Relaxed structures: Ra2YMoO6

Films of Ra2YMoO6 with (110) faces were cut to different thicknesses. Each has the bulk's composition, and bare surfaces. The in-plane lattice was held at the bulk's, and all atoms relaxed.

The (110) surface of Ra2YMoO6 (Fm-3m), 6.0 Å film, relaxed in r2SCAN:
20
Lattice="5.9933 0 0 0 8.4758 0 0 0 18.758" pbc="T T F"
O 1.548 0 6.818
O 4.446 0 6.818
Mo 2.997 0 7.841
Ra 0 1.999 7.887
Y 2.997 4.238 7.933
Ra 0 6.477 7.887
O 2.997 1.996 7.987
O 2.997 6.48 7.987
O 1.373 4.238 9.227
O 4.62 4.238 9.227
O 1.624 0 9.531
O 4.369 0 9.531
Y 0 0 10.825
O 0 2.242 10.771
O 0 6.234 10.771
Ra 2.997 2.239 10.871
Mo 0 4.238 10.917
Ra 2.997 6.237 10.871
O 1.449 4.238 11.94
O 4.544 4.238 11.94

The (110) surface of Ra2YMoO6 (Fm-3m), 6.0 Å film, relaxed in PBEsol:
20
Lattice="5.9501 0 0 0 8.4147 0 0 0 18.758" pbc="T T F"
O 1.517 0 6.836
O 4.433 0 6.836
Mo 2.975 0 7.856
Ra 0 1.969 7.918
Y 2.975 4.207 7.937
Ra 0 6.445 7.918
O 2.975 1.993 7.982
O 2.975 6.421 7.982
O 1.357 4.207 9.229
O 4.593 4.207 9.229
O 1.618 0 9.529
O 4.333 0 9.529
Y 0 0 10.821
O 0 2.214 10.776
Ra 2.975 2.238 10.84
O 0 6.201 10.776
Ra 2.975 6.177 10.84
Mo 0 4.207 10.902
O 1.458 4.207 11.922
O 4.492 4.207 11.922

The (110) surface of Ra2YMoO6 (Fm-3m), 8.9 Å film, relaxed in r2SCAN:
30
Lattice="5.9933 0 0 0 8.4758 0 0 0 21.7332" pbc="T T F"
O 1.56 0 6.636
O 4.434 0 6.636
Mo 2.997 0 7.685
O 2.997 2.016 7.84
O 2.997 6.46 7.84
Ra 0 1.923 7.863
Ra 0 6.552 7.863
Y 2.997 4.238 8.038
O 1.588 0 9.299
O 4.406 0 9.299
O 1.391 4.238 9.361
O 4.603 4.238 9.361
Y 0 0 10.867
Ra 2.997 2.015 10.867
O 0 2.3 10.867
Mo 0 4.238 10.867
O 0 6.175 10.867
Ra 2.997 6.461 10.867
O 1.588 0 12.435
O 4.406 0 12.435
O 1.391 4.238 12.372
O 4.603 4.238 12.372
Y 2.997 4.238 13.696
Ra 0 1.923 13.87
O 2.997 2.016 13.893
O 2.997 6.46 13.893
Ra 0 6.552 13.87
Mo 2.997 0 14.048
O 1.56 0 15.097
O 4.434 0 15.097

The (110) surface of Ra2YMoO6 (Fm-3m), 8.9 Å film, relaxed in PBEsol:
30
Lattice="5.9501 0 0 0 8.4147 0 0 0 21.7332" pbc="T T F"
O 1.527 0 6.664
O 4.423 0 6.664
Mo 2.975 0 7.71
Ra 0 1.893 7.903
O 2.975 2.012 7.853
O 2.975 6.403 7.853
Ra 0 6.521 7.903
Y 2.975 4.207 8.058
O 1.586 0 9.308
O 4.364 0 9.308
O 1.39 4.207 9.408
O 4.56 4.207 9.408
Y 0 0 10.867
Ra 2.975 1.993 10.867
O 0 2.256 10.867
Mo 0 4.207 10.867
O 0 6.159 10.867
Ra 2.975 6.421 10.867
O 1.39 4.207 12.325
O 4.56 4.207 12.325
O 1.586 0 12.425
O 4.364 0 12.425
Y 2.975 4.207 13.675
Ra 0 1.893 13.83
Ra 0 6.521 13.83
O 2.975 2.012 13.88
O 2.975 6.403 13.88
Mo 2.975 0 14.023
O 1.527 0 15.07
O 4.423 0 15.07

The (110) surface of Ra2YMoO6 (Fm-3m), 11.9 Å film, relaxed in r2SCAN:
40
Lattice="5.9933 0 0 0 8.4758 0 0 0 24.7083" pbc="T T F"
O 1.562 0 6.663
O 4.431 0 6.663
Mo 2.997 0 7.717
Ra 0 1.914 7.877
O 2.997 2.018 7.853
O 2.997 6.458 7.853
Ra 0 6.561 7.877
Y 2.997 4.238 7.985
O 1.595 0 9.326
O 4.398 0 9.326
O 1.41 4.238 9.346
O 4.584 4.238 9.346
Ra 2.997 2.055 10.839
O 0 2.273 10.793
Mo 0 4.238 10.819
O 0 6.203 10.793
Ra 2.997 6.421 10.839
Y 0 0 10.904
O 1.404 4.238 12.205
O 4.59 4.238 12.205
O 1.593 0 12.504
O 4.4 0 12.504
Y 2.997 4.238 13.804
Mo 2.997 0 13.889
O 2.997 1.965 13.916
Ra 0 2.183 13.869
Ra 0 6.293 13.869
O 2.997 6.511 13.916
O 1.587 0 15.362
O 4.406 0 15.362
O 1.402 4.238 15.383
O 4.592 4.238 15.383
Y 0 0 16.723
Ra 2.997 2.323 16.831
Ra 2.997 6.152 16.831
O 0 2.22 16.855
O 0 6.256 16.855
Mo 0 4.238 16.991
O 1.434 4.238 18.046
O 4.559 4.238 18.046

The (110) surface of Ra2YMoO6 (Fm-3m), 11.9 Å film, relaxed in PBEsol:
40
Lattice="5.9501 0 0 0 8.4147 0 0 0 24.7083" pbc="T T F"
O 1.533 0 6.699
O 4.417 0 6.699
Mo 2.975 0 7.755
Ra 0 1.889 7.928
O 2.975 2.009 7.88
O 2.975 6.406 7.88
Ra 0 6.526 7.928
Y 2.975 4.207 8.009
O 1.589 0 9.35
O 4.361 0 9.35
O 1.406 4.207 9.375
O 4.544 4.207 9.375
O 0 2.244 10.803
Mo 0 4.207 10.826
O 0 6.171 10.803
Y 0 0 10.924
Ra 2.975 2.042 10.853
Ra 2.975 6.373 10.853
O 1.391 4.207 12.206
O 4.559 4.207 12.206
O 1.584 0 12.502
O 4.366 0 12.502
Y 2.975 4.207 13.784
Mo 2.975 0 13.882
O 2.975 1.964 13.905
Ra 0 2.166 13.856
Ra 0 6.249 13.856
O 2.975 6.451 13.905
O 1.569 0 15.334
O 4.381 0 15.334
O 1.386 4.207 15.358
O 4.564 4.207 15.358
Y 0 0 16.699
O 0 2.198 16.829
Ra 2.975 2.319 16.78
Ra 2.975 6.096 16.78
O 0 6.216 16.829
Mo 0 4.207 16.954
O 1.442 4.207 18.009
O 4.508 4.207 18.009
